Relaxed point defects in Ga2ZnGeN4 (Pmn21)

Each is one defect in a periodic cell, named by the atoms that it adds and removes. Nearby atoms may have rearranged, and its site needn't be the most stable one. Unless it was free, the lattice is the bulk crystal's, which may come from another functional.

One N vacancy (Ga16Ge8N31Zn8, charge +3), relaxed in r2SCAN:
63
Lattice="6.395 5.4793 -5.1858 6.395 -5.4793 -5.1858 -6.395 5.4793 -5.1858" pbc="T T T"
Ga 4.81 4.568 -12.964
Ge 3.231 7.292 -12.988
N 3.192 3.585 -12.41
N 4.714 6.391 -12.329
N 6.401 3.751 -12.249
Zn 3.482 3.483 -10.471
Ga 1.608 6.758 -10.504
Ga 1.61 0.898 -10.401
Ga 4.813 0.908 -10.386
Ga 11.146 0.865 -10.385
Ge 6.432 3.691 -10.384
Ga 4.813 6.393 -10.397
Ga 7.97 0.96 -10.326
N 0.001 1.862 -9.805
N 6.38 1.912 -9.818
N -0.012 7.39 -9.809
N 3.183 1.734 -9.66
N 9.597 1.747 -9.666
N 4.908 4.582 -9.727
N 3.202 7.176 -9.645
Ga 1.6 -0.915 -7.782
Ga 4.758 -0.886 -7.806
Ga 8.015 -0.915 -7.787
Zn 0.007 1.827 -7.76
Ge 3.185 1.789 -7.788
Zn 6.365 1.866 -7.803
Ga 4.821 4.572 -7.791
Zn -0.014 7.333 -7.769
Ge 3.206 7.285 -7.769
Ga -1.597 4.569 -7.748
Ga 1.647 4.565 -7.343
N 3.205 -1.893 -7.223
N 8.08 0.92 -7.161
N -3.184 3.582 -7.224
N 3.227 3.583 -7.247
N 6.388 -1.736 -7.1
N 1.685 0.914 -7.139
N 4.706 0.922 -7.146
N 6.402 3.753 -7.06
N -1.683 6.395 -7.139
N 1.677 6.42 -7.123
N 4.709 6.392 -7.133
N -0.003 3.734 -7.047
Ge 6.101 -1.989 -5.332
Zn 3.158 -1.836 -5.195
Ga 1.602 0.921 -5.196
Ga 4.799 0.946 -5.216
Zn -3.192 3.672 -5.193
Ge 6.385 3.718 -5.195
Zn 3.215 3.613 -5.145
Ge -0.021 3.657 -5.15
N -0.003 1.882 -4.633
N 1.507 4.574 -4.556
N 1.531 -0.899 -4.535
N 4.934 -0.881 -4.522
N 3.205 1.725 -4.475
N -4.88 4.567 -4.54
N -1.521 4.569 -4.544
N 4.873 4.558 -4.531
Ga 1.613 -0.923 -2.593
Zn 0.012 1.785 -2.626
Ge 3.195 1.784 -2.609
N 1.688 0.908 -1.957

One N vacancy (Ga16Ge8N31Zn8, charge -3), loosely relaxed in r2SCAN:
63
Lattice="6.395 5.4793 -5.1858 6.395 -5.4793 -5.1858 -6.395 5.4793 -5.1858" pbc="T T T"
Ga 4.798 4.577 -12.971
N 3.246 3.554 -12.389
N 6.397 3.729 -12.268
N 4.724 6.409 -12.343
Ga 1.598 0.928 -10.389
Ga 4.798 0.873 -10.369
Ga 7.995 0.873 -10.369
Ga 11.195 0.928 -10.39
Zn 3.203 3.652 -10.356
Ge 6.396 3.681 -10.394
Ga 1.6 6.399 -10.36
Ga 4.827 6.451 -10.399
Ge 0.001 3.695 -10.338
N 0.001 1.875 -9.892
N 6.397 1.904 -9.822
N 1.536 4.587 -9.753
N 0.001 7.392 -9.806
N 3.2 1.741 -9.662
N 9.594 1.742 -9.661
N 4.904 4.6 -9.748
N 3.202 7.213 -9.653
Ga 1.602 -0.906 -7.785
Ge 3.217 1.8 -7.781
Zn 6.397 1.84 -7.776
Ge 9.579 1.803 -7.781
Zn 0.007 2.168 -7.823
Ga 4.82 4.578 -7.803
Ge -3.156 7.239 -7.781
Zn 0.002 7.246 -7.759
Ge 3.157 7.235 -7.782
Ga 4.781 -0.932 -7.726
Ga 8.013 -0.929 -7.727
Ga -1.514 4.28 -7.678
Ga 1.518 4.268 -7.678
N 3.152 -1.93 -7.204
N 1.682 0.92 -7.155
N -3.342 3.555 -7.207
N 3.35 3.553 -7.207
N 4.714 6.404 -7.159
N 4.722 0.915 -7.114
N 8.074 0.917 -7.114
N 6.398 3.766 -7.061
N -1.676 6.298 -7.135
N 1.677 6.292 -7.133
N 6.397 -1.728 -7.03
Ge 0.003 3.825 -5.413
Zn 3.194 -1.827 -5.171
Ga 4.798 0.92 -5.174
Ga 1.571 0.971 -5.212
Zn -3.161 3.661 -5.182
Zn 3.164 3.661 -5.183
Ge 6.397 3.691 -5.192
N 0.001 1.968 -4.687
N 1.494 -0.88 -4.561
N 4.86 -0.892 -4.57
N 3.195 1.736 -4.468
N -4.886 4.578 -4.543
N 4.889 4.579 -4.543
N -1.556 4.595 -4.427
N 1.561 4.596 -4.428
Zn 0.001 1.905 -2.651
Ga 1.58 -0.9 -2.616
N 1.683 0.926 -1.972

One N vacancy (Ga16Ge8N31Zn8, charge +1), loosely relaxed in r2SCAN:
63
Lattice="6.395 5.4793 -5.1858 6.395 -5.4793 -5.1858 -6.395 5.4793 -5.1858" pbc="T T T"
Ga 4.797 4.558 -12.964
N 3.206 3.589 -12.416
N 4.713 6.399 -12.341
N 6.398 3.754 -12.249
Ga 1.653 0.9 -10.403
Ga 4.81 0.916 -10.38
Ga 7.984 0.915 -10.38
Ga 11.142 0.9 -10.402
Ge 0.001 3.588 -10.356
Zn 3.203 3.652 -10.376
Ge 6.396 3.683 -10.378
Ga 1.581 6.379 -10.379
Ga 4.795 6.401 -10.373
N 6.397 1.9 -9.816
N 0.002 7.374 -9.816
N 3.199 1.743 -9.656
N 9.595 1.743 -9.655
N 1.502 4.54 -9.729
N 4.886 4.576 -9.73
N 3.183 7.204 -9.661
Ga 1.602 -0.922 -7.779
Ga 4.796 -0.925 -7.773
Ga 7.998 -0.925 -7.773
Ge 3.211 1.809 -7.78
Zn 6.396 1.838 -7.778
Ge 9.582 1.808 -7.78
Ga -1.609 4.562 -7.787
Ga 1.613 4.562 -7.788
Ga 4.799 4.56 -7.786
Ge -3.185 7.288 -7.786
Zn 0.002 7.321 -7.776
Ge 3.189 7.289 -7.787
Zn 0.003 1.845 -7.637
N 3.193 -1.89 -7.23
N 1.687 0.92 -7.155
N -3.202 3.589 -7.221
N 3.206 3.59 -7.22
N 6.397 -1.747 -7.052
N 4.71 0.906 -7.136
N 8.083 0.905 -7.136
N 0.002 3.757 -7.07
N 6.397 3.75 -7.067
N -1.686 6.387 -7.136
N 1.691 6.387 -7.136
N 4.719 6.403 -7.139
Zn 3.194 -1.828 -5.19
Ga 1.604 0.921 -5.186
Ga 4.817 0.9 -5.193
Zn -3.194 3.64 -5.184
Zn 3.197 3.639 -5.184
Ge 0.002 3.689 -5.186
Ge 6.397 3.671 -5.203
N 0.002 1.898 -4.654
N 1.512 -0.903 -4.544
N 4.895 -0.939 -4.543
N 3.215 1.725 -4.474
N -4.9 4.587 -4.542
N -1.513 4.57 -4.537
N 1.516 4.57 -4.537
N 4.904 4.586 -4.541
Ga 1.6 -0.92 -2.6
Zn 0.002 1.852 -2.626
N 1.679 0.925 -1.954

One N vacancy (Ga16Ge8N31Zn8, charge -1), loosely relaxed in r2SCAN:
63
Lattice="6.395 5.4793 -5.1858 6.395 -5.4793 -5.1858 -6.395 5.4793 -5.1858" pbc="T T T"
Ga 4.806 4.578 -12.964
Ge 3.217 7.297 -12.967
N 3.244 3.565 -12.397
N 4.75 6.431 -12.313
N 6.397 3.757 -12.241
Ga 1.605 0.922 -10.376
Ga 4.81 0.876 -10.364
Ga 7.989 0.882 -10.352
Ga 11.189 0.923 -10.372
Zn 3.208 3.631 -10.369
Ge 6.395 3.675 -10.365
Ga 1.6 6.418 -10.379
Ga 4.822 6.407 -10.345
N 0.002 1.899 -9.843
N 6.396 1.892 -9.821
N 1.529 4.581 -9.808
N -0.001 7.387 -9.815
N 3.203 1.727 -9.657
N 9.594 1.734 -9.653
N 4.881 4.56 -9.719
N 3.197 7.21 -9.65
Ga -1.417 4.493 -7.873
Ga 1.592 -0.903 -7.783
Ga 4.783 -0.926 -7.763
Ge 3.178 1.815 -7.786
Zn 6.397 1.84 -7.786
Zn -0.005 1.972 -7.79
Ga 1.396 4.49 -7.835
Ga 4.75 4.561 -7.776
Ge 3.158 7.249 -7.779
Ge -3.158 7.252 -7.781
Zn -0.001 7.323 -7.769
Ga 8.022 -0.919 -7.74
N 3.159 -1.914 -7.225
N -3.115 3.604 -7.235
N 3.111 3.601 -7.234
N 6.399 -1.732 -7.071
N 1.645 0.95 -7.133
N 4.695 0.935 -7.143
N 8.097 0.941 -7.127
N 6.393 3.761 -7.069
N -1.647 6.329 -7.137
N 1.646 6.331 -7.126
N 4.682 6.384 -7.124
Zn 3.183 -1.848 -5.196
Ge 6.392 -1.788 -5.215
Ga 1.576 0.925 -5.164
Ga 4.795 0.944 -5.208
Zn -3.155 3.653 -5.178
Ge 0.039 3.664 -5.232
Zn 3.169 3.655 -5.176
Ge 6.398 3.688 -5.192
N 4.856 -0.892 -4.651
N 1.515 -0.92 -4.536
N 3.199 1.732 -4.468
N 0.003 1.846 -4.543
N -4.879 4.571 -4.545
N -1.514 4.568 -4.483
N 4.889 4.573 -4.541
N 1.553 4.585 -4.449
Ga 1.641 -0.918 -2.593
Zn 0.001 1.834 -2.56
N 1.714 0.905 -1.941

One N vacancy (Ga16Ge8N31Zn8, charge +2, atomic moments summing to 0.6 μB), relaxed in r2SCAN:
63
Lattice="6.395 5.4793 -5.1858 6.395 -5.4793 -5.1858 -6.395 5.4793 -5.1858" pbc="T T T"
Ga 4.805 4.569 -12.974
N 3.192 3.589 -12.415
N 6.397 3.75 -12.25
N 4.71 6.391 -12.326
Ga 1.585 6.578 -10.451
Ga 1.596 0.906 -10.39
Ga 4.808 0.908 -10.381
Ga 11.185 0.919 -10.382
Zn 3.386 3.532 -10.446
Ge 6.419 3.682 -10.383
Ga 4.811 6.395 -10.39
Ga 7.979 0.939 -10.349
N 0.015 1.897 -9.81
N 6.388 1.902 -9.819
N -0.016 7.376 -9.811
N 3.186 1.735 -9.662
N 9.594 1.737 -9.661
N 4.895 4.575 -9.728
N 3.188 7.172 -9.653
Ga 1.601 -0.917 -7.781
Ga 4.776 -0.906 -7.781
Ga 8.002 -0.92 -7.801
Zn 0.002 1.829 -7.774
Ge 3.187 1.786 -7.789
Ge 9.611 1.807 -7.793
Zn 6.377 1.851 -7.791
Ga -1.612 4.567 -7.77
Ga 4.817 4.572 -7.786
Zn -0.02 7.331 -7.771
Ge 3.206 7.284 -7.777
Ga 1.62 4.56 -7.506
N 3.211 3.586 -7.257
N 3.199 -1.898 -7.224
N 8.08 0.908 -7.153
N -3.194 3.58 -7.222
N 6.399 -1.728 -7.078
N 1.683 0.914 -7.135
N 4.703 0.918 -7.14
N -0.014 3.739 -7.055
N 6.4 3.746 -7.064
N -1.691 6.393 -7.136
N 1.677 6.408 -7.141
N 4.708 6.392 -7.135
Zn 3.19 -1.843 -5.19
Ge 6.347 -1.832 -5.225
Ga 1.594 0.922 -5.19
Ga 4.786 0.931 -5.201
Zn 3.212 3.636 -5.167
Zn -3.199 3.652 -5.19
Ge -0.014 3.667 -5.163
Ge 6.397 3.699 -5.196
N -0.006 1.889 -4.626
N 1.51 4.571 -4.56
N 1.526 -0.905 -4.541
N 4.911 -0.895 -4.533
N 3.196 1.74 -4.475
N -4.879 4.565 -4.54
N -1.522 4.565 -4.536
N 4.889 4.574 -4.546
Ga 1.608 -0.922 -2.596
Zn 0.005 1.823 -2.595
Ge 3.19 1.791 -2.605
N 1.684 0.908 -1.955

One N vacancy (Ga16Ge8N31Zn8, charge -2, atomic moments summing to 0.7 μB), loosely relaxed in r2SCAN:
63
Lattice="6.395 5.4793 -5.1858 6.395 -5.4793 -5.1858 -6.395 5.4793 -5.1858" pbc="T T T"
Ga 4.806 4.58 -12.967
N 3.253 3.551 -12.392
N 6.397 3.737 -12.257
N 4.737 6.423 -12.332
Ga 1.602 0.924 -10.387
Ga 4.803 0.876 -10.369
Ga 7.994 0.879 -10.363
Ga 11.192 0.925 -10.385
Zn 3.208 3.643 -10.362
Ge 0.001 3.688 -10.367
Ge 6.396 3.679 -10.382
Ga 1.599 6.407 -10.367
Ga 4.827 6.437 -10.376
N 0.003 1.88 -9.884
N 6.397 1.898 -9.823
N 1.532 4.584 -9.775
N 0.001 7.39 -9.807
N 3.202 1.735 -9.661
N 9.594 1.739 -9.658
N 4.896 4.586 -9.737
N 3.199 7.212 -9.652
Ga 1.592 -0.896 -7.782
Ge 3.201 1.805 -7.783
Zn 6.396 1.836 -7.78
Ge 9.589 1.805 -7.781
Zn -0.009 2.107 -7.82
Ga -1.481 4.351 -7.774
Ga 1.481 4.361 -7.756
Ga 4.793 4.572 -7.792
Ge -3.151 7.236 -7.782
Ge 3.155 7.241 -7.781
Zn 0.001 7.274 -7.76
Ga 4.778 -0.932 -7.735
Ga 8.022 -0.932 -7.725
N 3.149 -1.922 -7.212
N -3.255 3.574 -7.216
N 3.255 3.574 -7.216
N 1.653 0.95 -7.15
N 4.709 0.92 -7.125
N 8.082 0.921 -7.119
N 6.395 3.76 -7.065
N -1.658 6.29 -7.139
N 1.663 6.298 -7.133
N 4.699 6.397 -7.146
N 6.398 -1.73 -7.048
Ge 0.017 3.786 -5.302
Zn 3.188 -1.835 -5.181
Ga 4.799 0.929 -5.187
Ga 1.571 0.957 -5.192
Zn -3.167 3.656 -5.177
Zn 3.175 3.656 -5.176
Ge 6.397 3.689 -5.191
N 1.501 -0.893 -4.553
N 4.862 -0.893 -4.602
N 0.002 1.933 -4.63
N 3.199 1.732 -4.468
N -4.884 4.576 -4.542
N 4.89 4.577 -4.541
N -1.548 4.587 -4.444
N 1.567 4.593 -4.431
Ga 1.602 -0.908 -2.608
Zn 0.002 1.872 -2.613
N 1.699 0.916 -1.962

One Zn vacancy (Ga16Ge8N32Zn7, charge -1, atomic moments summing to 0.7 μB), relaxed in r2SCAN:
63
Lattice="6.395 5.4793 -5.1858 6.395 -5.4793 -5.1858 -6.395 5.4793 -5.1858" pbc="T T T"
Ga 4.802 4.557 -12.978
N 3.196 3.581 -12.41
N 6.397 3.74 -12.25
N 4.59 6.313 -12.268
Ga 1.566 0.94 -10.351
Ga 4.8 0.906 -10.388
Ga 7.994 0.906 -10.388
Ga 11.228 0.94 -10.351
Ge 0.002 3.645 -10.354
Zn 3.197 3.642 -10.371
Ge 6.397 3.676 -10.377
Ga 1.599 6.394 -10.367
Ga 4.819 6.411 -10.375
N 0.002 1.89 -9.884
N 6.397 1.89 -9.823
N 0.002 7.377 -9.819
N 3.204 1.729 -9.664
N 9.59 1.729 -9.664
N 1.513 4.571 -9.728
N 4.89 4.568 -9.726
N 3.202 7.214 -9.657
Ga 1.596 -0.922 -7.793
Ga 4.797 -0.918 -7.777
Ga 7.997 -0.917 -7.777
Ge 3.193 1.819 -7.798
Zn 6.397 1.849 -7.787
Ge 9.601 1.819 -7.798
Ga -1.57 4.536 -7.778
Ga 1.574 4.537 -7.777
Ga 4.79 4.569 -7.781
Zn 0.002 7.305 -7.774
Ge 3.205 7.278 -7.783
N 3.203 -1.898 -7.224
N -3.195 3.592 -7.227
N 3.199 3.592 -7.227
N 6.397 -1.707 -7.059
N 1.809 0.834 -7.082
N 4.717 0.921 -7.133
N 8.076 0.921 -7.133
N 6.397 3.75 -7.067
N -1.695 6.394 -7.144
N 1.699 6.395 -7.144
N 4.707 6.387 -7.135
N 0.002 3.859 -7.021
Zn 3.202 -1.837 -5.185
Ga 1.579 0.932 -5.188
Ga 4.8 0.915 -5.181
Zn -3.191 3.644 -5.186
Zn 3.195 3.644 -5.186
Ge 0.002 3.689 -5.218
Ge 6.397 3.682 -5.192
N 0.002 1.907 -4.617
N 1.508 -0.911 -4.541
N 4.886 -0.908 -4.543
N 3.197 1.734 -4.471
N -4.881 4.567 -4.548
N -1.514 4.569 -4.528
N 1.518 4.569 -4.528
N 4.884 4.566 -4.548
Ga 1.609 -0.911 -2.595
Ge 3.194 1.798 -2.598
Zn 0.002 1.854 -2.567
N 1.691 0.907 -1.95

One Ga vacancy (Ga15Ge8N32Zn8, charge -3), relaxed in r2SCAN:
63
Lattice="6.395 5.4793 -5.1858 6.395 -5.4793 -5.1858 -6.395 5.4793 -5.1858" pbc="T T T"
Ga 4.792 4.556 -12.973
N 3.199 3.588 -12.42
N 4.709 6.382 -12.314
N 6.388 3.751 -12.241
Ga 4.751 0.928 -10.364
Ga 7.987 0.913 -10.383
Ga 11.249 0.938 -10.365
Zn 3.157 3.58 -10.371
Ge 6.395 3.669 -10.374
Ga 1.581 6.41 -10.367
Ga 4.81 6.393 -10.374
Ge 0.047 9.185 -10.354
N 6.414 1.882 -9.827
N -0.12 1.967 -9.761
N -0.023 7.36 -9.83
N 9.574 1.708 -9.66
N 1.493 4.585 -9.732
N 4.893 4.576 -9.726
N 3.209 7.187 -9.658
N 3.304 1.803 -9.626
Ga 1.6 -0.899 -7.832
Ga 4.788 -0.914 -7.779
Ga 7.996 -0.927 -7.769
Zn 0.041 1.821 -7.832
Ge 3.2 1.801 -7.837
Zn 6.383 1.841 -7.784
Ge 9.602 1.796 -7.792
Ga -1.602 4.571 -7.792
Ga 1.605 4.559 -7.794
Ga 4.791 4.552 -7.78
Zn -0.012 7.332 -7.795
Ge 3.203 7.287 -7.789
N 3.207 -1.898 -7.209
N -3.184 3.573 -7.237
N 3.188 3.596 -7.211
N 6.388 -1.712 -7.057
N 1.703 0.91 -7.107
N 4.711 0.905 -7.129
N 8.085 0.913 -7.134
N 6.391 3.736 -7.06
N 0.004 3.763 -7.059
N -1.682 6.396 -7.135
N 1.684 6.396 -7.145
N 4.698 6.385 -7.136
Zn 3.204 -1.849 -5.174
Ge 6.372 -1.829 -5.169
Ga 1.609 0.914 -5.157
Ga 4.787 0.935 -5.199
Zn 3.211 3.649 -5.187
Zn -3.221 3.68 -5.192
Ge -0.003 3.675 -5.192
N -0.006 1.901 -4.637
N 1.513 -0.936 -4.547
N 4.861 -0.869 -4.543
N 3.213 1.765 -4.489
N -4.855 4.423 -4.497
N -1.502 4.562 -4.54
N 1.506 4.567 -4.536
N 4.887 4.573 -4.544
Ga 1.603 -0.881 -2.559
Ge 3.157 1.777 -2.585
Zn 0.029 1.828 -2.529
N 1.668 0.912 -2.099

One Ga vacancy (Ga15Ge8N32Zn8, charge -2, atomic moments summing to 0.7 μB), loosely relaxed in r2SCAN:
63
Lattice="6.395 5.4793 -5.1858 6.395 -5.4793 -5.1858 -6.395 5.4793 -5.1858" pbc="T T T"
Ga 4.789 4.556 -12.971
N 3.198 3.584 -12.423
N 4.708 6.384 -12.318
N 6.387 3.75 -12.245
Ga 4.76 0.919 -10.375
Ga 7.985 0.914 -10.383
Ga 11.229 0.927 -10.376
Zn 3.161 3.59 -10.382
Ge 6.392 3.672 -10.376
Ga 1.589 6.408 -10.374
Ga 4.807 6.397 -10.375
Ge 0.024 9.179 -10.372
N 6.403 1.884 -9.825
N -0.01 7.368 -9.825
N 9.579 1.717 -9.663
N -0.137 1.972 -9.736
N 1.504 4.583 -9.732
N 4.882 4.572 -9.731
N 3.205 7.203 -9.661
N 3.301 1.806 -9.621
Ga 1.599 -0.898 -7.802
Ga 4.792 -0.916 -7.781
Ga 8 -0.927 -7.777
Zn 0.036 1.824 -7.801
Ge 3.198 1.801 -7.812
Zn 6.388 1.841 -7.784
Ge 9.6 1.798 -7.792
Ga -1.602 4.569 -7.789
Ga 1.607 4.561 -7.79
Ga 4.792 4.555 -7.785
Zn -0.011 7.327 -7.787
Ge 3.201 7.287 -7.789
N 3.205 -1.895 -7.216
N -3.188 3.576 -7.238
N 3.191 3.594 -7.214
N 6.393 -1.718 -7.06
N 1.697 0.912 -7.106
N 4.712 0.905 -7.131
N 8.085 0.911 -7.137
N 6.392 3.739 -7.065
N 0.004 3.76 -7.062
N -1.686 6.393 -7.139
N 1.685 6.396 -7.145
N 4.699 6.388 -7.139
Zn 3.201 -1.842 -5.178
Ge 6.391 -1.813 -5.183
Ga 4.794 0.936 -5.198
Zn 3.207 3.645 -5.185
Zn -3.204 3.675 -5.201
Ge 0 3.674 -5.193
Ga 1.607 0.915 -5.147
N -0.007 1.9 -4.637
N 1.51 -0.935 -4.549
N 4.877 -0.882 -4.546
N 3.217 1.757 -4.488
N -4.852 4.409 -4.488
N -1.503 4.563 -4.541
N 1.508 4.569 -4.54
N 4.889 4.574 -4.545
Ga 1.604 -0.879 -2.566
Ge 3.153 1.774 -2.585
Zn 0.03 1.824 -2.537
N 1.666 0.91 -2.075

One Ge vacancy (Ga16Ge7N32Zn8, charge -4), relaxed in r2SCAN:
63
Lattice="6.395 5.4793 -5.1858 6.395 -5.4793 -5.1858 -6.395 5.4793 -5.1858" pbc="T T T"
Ga 4.785 4.567 -12.986
N 3.21 3.585 -12.417
N 6.397 3.762 -12.255
N 4.696 6.378 -12.304
Ga 4.794 0.922 -10.378
Ga 8.002 0.923 -10.378
Ga 1.54 0.954 -10.361
Ga 11.256 0.955 -10.361
Zn 3.112 3.643 -10.372
Ge 6.398 3.683 -10.379
Ga 1.592 6.343 -10.355
Ga 4.794 6.391 -10.365
Ge 0.002 9.163 -10.372
N 0.003 1.733 -9.758
N 6.398 1.902 -9.817
N 0.002 7.387 -9.827
N 3.202 1.715 -9.654
N 9.594 1.716 -9.653
N 4.895 4.554 -9.731
N 1.666 4.655 -9.676
N 3.226 7.26 -9.664
Ga -1.577 4.561 -7.854
Ga 1.582 4.561 -7.854
Ga 1.615 -0.912 -7.799
Ge 3.202 1.794 -7.783
Zn 6.398 1.831 -7.767
Ge 9.594 1.795 -7.783
Zn 0.003 1.884 -7.849
Ga 4.769 4.55 -7.789
Zn 0.002 7.319 -7.796
Ge 3.197 7.284 -7.795
Ga 4.851 -0.945 -7.735
Ga 7.944 -0.944 -7.735
N 3.19 -1.894 -7.231
N 6.398 -1.767 -7.238
N -3.191 3.567 -7.211
N 3.196 3.567 -7.211
N 1.705 0.899 -7.118
N 4.714 0.924 -7.137
N 8.081 0.924 -7.137
N 6.398 3.76 -7.068
N -1.675 6.418 -7.121
N 1.68 6.418 -7.121
N 4.685 6.364 -7.14
N 0.003 3.76 -7.03
Zn 3.288 -1.837 -5.186
Ga 1.607 0.912 -5.18
Ga 4.808 0.863 -5.17
Zn -3.175 3.651 -5.194
Ge 0.004 3.686 -5.153
Zn 3.18 3.651 -5.194
N 0.003 1.872 -4.653
N -4.857 4.531 -4.552
N 4.862 4.532 -4.552
N -1.522 4.594 -4.557
N 1.528 4.595 -4.556
N 1.505 -0.925 -4.545
N 4.735 -0.824 -4.49
N 3.175 1.78 -4.478
Ga 1.631 -0.93 -2.604
Ge 3.203 1.804 -2.609
Zn 0.003 1.869 -2.526
N 1.715 0.885 -1.954

One Ge vacancy (Ga16Ge7N32Zn8, charge -3, atomic moments summing to 0.7 μB), loosely relaxed in r2SCAN:
63
Lattice="6.395 5.4793 -5.1858 6.395 -5.4793 -5.1858 -6.395 5.4793 -5.1858" pbc="T T T"
Ga 4.784 4.567 -12.986
N 3.203 3.585 -12.418
N 6.398 3.764 -12.256
N 4.694 6.378 -12.303
Ga 1.537 0.942 -10.358
Ga 4.791 0.924 -10.378
Ga 8.005 0.924 -10.378
Ga 11.259 0.942 -10.358
Zn 3.1 3.633 -10.379
Ge 6.398 3.676 -10.384
Ga 1.581 6.381 -10.378
Ga 4.802 6.391 -10.368
Ge 0.002 9.172 -10.371
N 6.398 1.898 -9.819
N 0.002 7.392 -9.826
N 0.003 1.71 -9.743
N 3.195 1.72 -9.66
N 9.6 1.721 -9.66
N 4.88 4.548 -9.734
N 1.653 4.679 -9.656
N 3.217 7.233 -9.663
Ga 1.617 -0.912 -7.8
Ga 4.853 -0.941 -7.757
Ga 7.942 -0.941 -7.757
Ge 3.197 1.793 -7.79
Zn 6.397 1.836 -7.774
Ge 9.598 1.794 -7.79
Zn 0.003 1.866 -7.843
Ga -1.571 4.564 -7.805
Ga 1.577 4.564 -7.804
Ga 4.775 4.556 -7.785
Zn 0.002 7.326 -7.79
Ge 3.201 7.283 -7.789
N 3.198 -1.894 -7.232
N 6.398 -1.742 -7.228
N -3.188 3.572 -7.223
N 3.193 3.571 -7.223
N 1.706 0.899 -7.117
N 4.714 0.926 -7.144
N 8.081 0.926 -7.144
N 6.397 3.76 -7.067
N -1.675 6.417 -7.125
N 1.68 6.417 -7.125
N 4.689 6.367 -7.136
N 0.003 3.747 -7.032
Zn 3.3 -1.846 -5.192
Ga 1.599 0.911 -5.183
Ga 4.819 0.9 -5.192
Zn -3.178 3.636 -5.196
Zn 3.183 3.635 -5.196
Ge 0.003 3.679 -5.15
N 0.003 1.87 -4.642
N -4.849 4.522 -4.553
N 4.854 4.522 -4.553
N -1.527 4.588 -4.575
N 1.533 4.589 -4.575
N 1.519 -0.931 -4.548
N 4.749 -0.802 -4.471
N 3.183 1.753 -4.476
Ga 1.625 -0.924 -2.599
Ge 3.198 1.803 -2.603
Zn 0.002 1.893 -2.507
N 1.711 0.888 -1.95

One interstitial N atom (Ga16Ge8N33Zn8, charge +1, atomic moments summing to 1.5 μB), loosely relaxed in r2SCAN:
65
Lattice="6.395 5.4793 -5.1858 6.395 -5.4793 -5.1858 -6.395 5.4793 -5.1858" pbc="T T T"
Ga 4.772 4.548 -12.991
N 3.179 3.594 -12.406
N 6.326 3.641 -12.272
N 4.637 6.372 -12.342
Ga 1.573 0.896 -10.353
Ga 4.808 0.896 -10.383
Ga 7.981 0.906 -10.411
Ga 11.169 0.909 -10.411
Zn 3.185 3.652 -10.39
Ge 6.39 3.66 -10.4
Ga 1.587 6.388 -10.399
Ga 4.793 6.389 -10.408
N -0.033 1.91 -9.892
N 6.393 1.883 -9.837
N 1.498 4.559 -9.752
N 4.887 4.564 -9.768
N -0.006 7.36 -9.838
N 9.573 1.726 -9.692
N 3.193 7.191 -9.682
N 3.196 1.722 -9.647
Ga 1.517 -1.239 -7.944
Zn -0.296 1.974 -7.921
Ga 4.771 -0.918 -7.819
Ga 7.983 -0.923 -7.812
Zn 6.438 1.839 -7.818
Ge 9.541 1.785 -7.821
Ge 3.422 1.944 -7.827
Ga -1.626 4.561 -7.81
Ga 1.603 4.554 -7.814
Ga 4.833 4.624 -7.832
Zn -0.034 7.232 -7.807
Ge 3.199 7.257 -7.816
Ge -3.183 7.291 -7.736
N 1.116 0.621 -7.566
N 3.168 -1.903 -7.259
N -3.199 3.563 -7.262
N 8.058 0.896 -7.155
N 3.255 3.671 -7.241
N 1.684 6.377 -7.167
N 4.715 6.416 -7.16
N 6.374 -1.714 -7.101
N 4.775 0.911 -7.145
N -0.005 3.747 -7.09
N 6.384 3.743 -7.113
N -1.699 6.359 -7.121
N 2.006 1.166 -6.823
Ge 6.36 3.647 -5.254
Zn 3.179 -1.841 -5.21
Ge 6.382 -1.784 -5.24
Ga 4.799 0.912 -5.189
Zn -3.173 3.602 -5.242
Zn 3.199 3.645 -5.187
Ge 0 3.669 -5.213
Ga 1.608 0.947 -4.923
N 4.867 -0.917 -4.57
N -0.022 1.895 -4.635
N -4.884 4.493 -4.65
N -1.518 4.55 -4.568
N 1.507 4.558 -4.573
N 4.89 4.571 -4.564
N 1.501 -0.92 -4.548
N 3.242 1.759 -4.409
Ga 1.61 -0.931 -2.585
Zn -0.004 1.863 -2.576
N 1.685 0.91 -1.945

One interstitial N atom (Ga16Ge8N33Zn8, charge +3), loosely relaxed in r2SCAN:
65
Lattice="6.395 5.4793 -5.1858 6.395 -5.4793 -5.1858 -6.395 5.4793 -5.1858" pbc="T T T"
Ge 3.205 7.282 -12.969
Ga 4.796 4.553 -12.94
N 3.195 3.594 -12.41
N 6.398 3.752 -12.261
N 4.707 6.388 -12.312
Ga 2.004 0.611 -10.522
Ga 10.784 0.614 -10.528
Ga 4.858 0.951 -10.374
Ga 7.933 0.952 -10.371
Zn 3.201 3.634 -10.391
Ge 6.397 3.686 -10.396
Ga 1.631 6.488 -10.393
Ga 4.796 6.375 -10.34
N 0 1.301 -10.104
N 6.395 1.926 -9.801
N 0.001 7.374 -9.821
N 3.214 1.735 -9.662
N 9.577 1.735 -9.661
N 1.559 4.633 -9.711
N 4.881 4.554 -9.748
N 3.217 7.225 -9.654
N 0.003 2.245 -9.441
Ga 1.604 -0.927 -7.754
Ga 4.761 -0.893 -7.798
Ga 8.035 -0.894 -7.798
Ge 3.194 1.803 -7.785
Zn 6.395 1.84 -7.781
Ga 4.8 4.516 -7.833
Ge -3.169 7.309 -7.794
Zn 0.002 7.329 -7.783
Ge 3.173 7.311 -7.796
Ga -1.607 4.591 -7.749
Ga 1.612 4.592 -7.748
Zn 0.004 1.87 -7.328
N 3.206 -1.885 -7.224
N -3.187 3.585 -7.239
N 3.193 3.585 -7.24
N 4.682 6.369 -7.172
N 6.398 -1.713 -7.061
N 1.694 0.908 -7.126
N 4.703 0.925 -7.135
N 8.09 0.924 -7.136
N 6.398 3.757 -7.073
N -1.683 6.412 -7.126
N 1.689 6.412 -7.125
N 0.002 3.805 -7.018
Ge 6.4 -1.348 -5.286
Zn 3.201 -1.843 -5.205
Ga 1.602 0.896 -5.154
Ga 4.766 1.005 -5.205
Zn -3.125 3.586 -5.21
Zn 3.133 3.585 -5.21
Ge 6.397 3.652 -5.221
Ge 0.002 3.715 -5.135
N 1.519 -0.926 -4.563
N 0.001 1.906 -4.62
N 4.843 -0.846 -4.526
N 3.181 1.746 -4.466
N -4.859 4.489 -4.526
N 4.864 4.493 -4.528
N -1.518 4.598 -4.537
N 1.523 4.598 -4.538
Ga 1.601 -0.964 -2.647
Zn 0.003 1.825 -2.558
N 1.717 0.889 -1.984
